Relaxed surfaces of ZnFe10Be (P4/mmm)

Miller indices refer to the conventional cell with roughly a = 2.8 Å, c = 17.0 Å. A slab's termination, or an adsorbate's site, needn't be the most stable one. Unless it was free, the lattice is the bulk crystal's, which may come from another functional.

A (001) slab (1 Be, 10 Fe and 1 Zn atoms, net moment 24.1 μB), relaxed in RPBE with the first 6 atoms held:
12
Lattice="2.9001 0 0 0 2.9001 0 0 0 29.463" pbc="T T F"
Fe 1.45 1.45 5.811
Fe 0 0 7.176
Fe 1.45 1.45 8.641
Fe 0 0 10.084
Fe 1.45 1.45 11.461
Be 0 0 12.696
Fe 1.45 1.45 13.93
Fe 0 0 15.306
Fe 1.45 1.45 16.753
Fe 0 0 18.175
Fe 1.45 1.45 19.576
Zn 0 0 21.08

A (001) slab with H added as an adsorbate (5 Be, 50 Fe, 1 H and 5 Zn atoms, net moment 120 μB), relaxed in RPBE with the first 30 atoms held:
61
Lattice="2.9001 5.8002 0 -5.8002 2.9001 0 0 0 29.463" pbc="T T F"
Zn 0 0 5.882
Zn -2.9 2.9 5.882
Zn 0 2.9 5.882
Zn -2.9 5.8 5.882
Zn 0 5.8 5.882
Fe -1.45 1.45 7.387
Fe -4.35 4.35 7.387
Fe -1.45 4.35 7.387
Fe 1.45 4.35 7.387
Fe -1.45 7.25 7.387
Fe 0 0 8.787
Fe -2.9 2.9 8.787
Fe 0 2.9 8.787
Fe -2.9 5.8 8.787
Fe 0 5.8 8.787
Fe -1.45 1.45 10.209
Fe -4.35 4.35 10.209
Fe -1.45 4.35 10.209
Fe 1.45 4.35 10.209
Fe -1.45 7.25 10.209
Fe 0 0 11.656
Fe -2.9 2.9 11.656
Fe 0 2.9 11.656
Fe -2.9 5.8 11.656
Fe 0 5.8 11.656
Fe -1.45 1.45 13.033
Fe -4.35 4.35 13.033
Fe -1.45 4.35 13.033
Fe 1.45 4.35 13.033
Fe -1.45 7.25 13.033
Be 0 0 14.263
Be -2.9 2.899 14.263
Be 0.001 2.9 14.263
Be -2.901 5.8 14.263
Be 0 5.801 14.263
Fe -1.449 1.45 15.498
Fe -4.35 4.349 15.498
Fe -1.45 4.35 15.497
Fe 1.45 4.351 15.498
Fe -1.451 7.25 15.498
Fe 0 0 16.889
Fe -2.9 2.898 16.884
Fe 0.003 2.9 16.884
Fe -2.903 5.8 16.884
Fe 0 5.803 16.884
Fe -1.444 1.445 18.33
Fe -4.355 4.344 18.33
Fe -1.45 4.35 18.321
Fe 1.455 4.356 18.33
Fe -1.456 7.255 18.33
Fe 0 0 19.834
Fe -2.886 2.898 19.79
Fe 0.002 2.914 19.79
Fe -2.902 5.786 19.79
Fe -0.014 5.802 19.79
Fe -1.48 1.479 21.161
Fe 1.421 4.32 21.161
Fe -4.321 4.381 21.161
Fe -1.45 4.35 21.18
Fe -1.42 7.221 21.161
H 0 0 21.569

A (001) slab with H added as an adsorbate (5 Be, 50 Fe, 1 H and 5 Zn atoms, net moment 119.6 μB), relaxed in RPBE with the first 30 atoms held:
61
Lattice="2.9001 5.8002 0 -5.8002 2.9001 0 0 0 29.463" pbc="T T F"
Zn 0 0 5.882
Zn -2.9 2.9 5.882
Zn 0 2.9 5.882
Zn -2.9 5.8 5.882
Zn 0 5.8 5.882
Fe -1.45 1.45 7.387
Fe -4.35 4.35 7.387
Fe -1.45 4.35 7.387
Fe 1.45 4.35 7.387
Fe -1.45 7.25 7.387
Fe 0 0 8.787
Fe -2.9 2.9 8.787
Fe 0 2.9 8.787
Fe -2.9 5.8 8.787
Fe 0 5.8 8.787
Fe -1.45 1.45 10.209
Fe -4.35 4.35 10.209
Fe -1.45 4.35 10.209
Fe 1.45 4.35 10.209
Fe -1.45 7.25 10.209
Fe 0 0 11.656
Fe -2.9 2.9 11.656
Fe 0 2.9 11.656
Fe -2.9 5.8 11.656
Fe 0 5.8 11.656
Fe -1.45 1.45 13.033
Fe -4.35 4.35 13.033
Fe -1.45 4.35 13.033
Fe 1.45 4.35 13.033
Fe -1.45 7.25 13.033
Be 0 0 14.261
Be -2.9 2.9 14.259
Be 0 2.9 14.261
Be -2.9 5.801 14.261
Be 0 5.8 14.259
Fe -1.451 1.449 15.493
Fe 1.45 4.349 15.494
Fe -4.35 4.351 15.494
Fe -1.45 4.35 15.493
Fe -1.449 7.251 15.493
Fe 0 0 16.877
Fe -2.901 2.903 16.875
Fe -0.001 2.898 16.877
Fe -2.899 5.802 16.877
Fe 0.001 5.798 16.875
Fe -1.458 1.442 18.32
Fe -4.351 4.347 18.324
Fe -1.45 4.35 18.311
Fe 1.451 4.353 18.324
Fe -1.443 7.259 18.32
Fe 0 0 19.783
Fe -2.903 2.913 19.782
Fe -0.02 2.896 19.757
Fe -2.881 5.804 19.757
Fe 0.003 5.788 19.782
Fe -1.452 1.403 21.136
Fe -1.45 4.35 21.135
Fe -1.448 7.298 21.136
Fe 1.46 4.223 21.209
Fe -4.36 4.477 21.209
H 1.45 2.9 22.323

A (001) slab with N added as an adsorbate (5 Be, 50 Fe, 1 N and 5 Zn atoms, net moment 117.8 μB), relaxed in RPBE with the first 30 atoms held:
61
Lattice="2.9001 5.8002 0 -5.8002 2.9001 0 0 0 29.463" pbc="T T F"
Zn 0 0 5.882
Zn -2.9 2.9 5.882
Zn 0 2.9 5.882
Zn -2.9 5.8 5.882
Zn 0 5.8 5.882
Fe -1.45 1.45 7.387
Fe -4.35 4.35 7.387
Fe -1.45 4.35 7.387
Fe 1.45 4.35 7.387
Fe -1.45 7.25 7.387
Fe 0 0 8.787
Fe -2.9 2.9 8.787
Fe 0 2.9 8.787
Fe -2.9 5.8 8.787
Fe 0 5.8 8.787
Fe -1.45 1.45 10.209
Fe -4.35 4.35 10.209
Fe -1.45 4.35 10.209
Fe 1.45 4.35 10.209
Fe -1.45 7.25 10.209
Fe 0 0 11.656
Fe -2.9 2.9 11.656
Fe 0 2.9 11.656
Fe -2.9 5.8 11.656
Fe 0 5.8 11.656
Fe -1.45 1.45 13.033
Fe -4.35 4.35 13.033
Fe -1.45 4.35 13.033
Fe 1.45 4.35 13.033
Fe -1.45 7.25 13.033
Be 0 0 14.257
Be -2.9 2.901 14.253
Be 0.001 2.901 14.257
Be -2.9 5.801 14.257
Be 0.001 5.8 14.257
Fe -1.449 1.451 15.483
Fe -4.35 4.351 15.483
Fe -1.45 4.351 15.483
Fe 1.451 4.351 15.486
Fe -1.449 7.251 15.483
Fe -2.899 2.901 16.85
Fe 0.001 2.903 16.864
Fe -2.901 5.802 16.864
Fe 0.003 5.801 16.864
Fe 2.9 5.799 16.864
Fe -1.439 1.44 18.298
Fe -4.359 4.363 18.297
Fe -1.438 4.361 18.297
Fe 1.451 4.351 18.321
Fe -1.46 7.242 18.297
Fe -2.899 2.902 19.594
Fe -0.017 0.011 19.783
Fe 0.019 2.892 19.783
Fe -2.89 5.819 19.783
Fe -0.008 5.784 19.783
Fe 1.451 4.352 21.149
Fe -1.515 1.546 21.156
Fe -4.283 4.258 21.157
Fe -1.543 4.286 21.157
Fe -1.355 7.318 21.157
N -2.899 2.902 21.553

A (001) slab (5 Be, 50 Fe and 5 Zn atoms, net moment 120 μB), relaxed in RPBE with the first 30 atoms held:
60
Lattice="2.9001 5.8002 0 -5.8002 2.9001 0 0 0 29.463" pbc="T T F"
Zn 0 0 5.882
Zn -2.9 2.9 5.882
Zn 0 2.9 5.882
Zn -2.9 5.8 5.882
Zn 0 5.8 5.882
Fe -1.45 1.45 7.387
Fe -4.35 4.35 7.387
Fe -1.45 4.35 7.387
Fe 1.45 4.35 7.387
Fe -1.45 7.25 7.387
Fe 0 0 8.787
Fe -2.9 2.9 8.787
Fe 0 2.9 8.787
Fe -2.9 5.8 8.787
Fe 0 5.8 8.787
Fe -1.45 1.45 10.209
Fe -4.35 4.35 10.209
Fe -1.45 4.35 10.209
Fe 1.45 4.35 10.209
Fe -1.45 7.25 10.209
Fe 0 0 11.656
Fe -2.9 2.9 11.656
Fe 0 2.9 11.656
Fe -2.9 5.8 11.656
Fe 0 5.8 11.656
Fe -1.45 1.45 13.033
Fe -4.35 4.35 13.033
Fe -1.45 4.35 13.033
Fe 1.45 4.35 13.033
Fe -1.45 7.25 13.033
Be 0 0.001 14.258
Be -2.9 2.901 14.259
Be 0 2.901 14.258
Be -2.9 5.801 14.258
Be 0 5.801 14.258
Fe -1.45 1.452 15.491
Fe -4.35 4.351 15.491
Fe -1.451 4.351 15.491
Fe 1.45 4.352 15.49
Fe -1.449 7.252 15.491
Fe 0.001 0.002 16.872
Fe -2.899 2.902 16.877
Fe 0 2.903 16.872
Fe -2.9 5.802 16.872
Fe 0.001 5.803 16.872
Fe -1.448 1.451 18.311
Fe -4.351 4.355 18.311
Fe -1.447 4.354 18.311
Fe 1.451 4.353 18.312
Fe -1.451 7.251 18.311
Fe 0 0.001 19.777
Fe -2.899 2.903 19.774
Fe 0.002 2.905 19.777
Fe -2.901 5.804 19.777
Fe 0.003 5.803 19.777
Fe -1.448 1.457 21.138
Fe -4.35 4.35 21.138
Fe -1.453 4.355 21.138
Fe 1.451 4.353 21.15
Fe -1.445 7.253 21.138
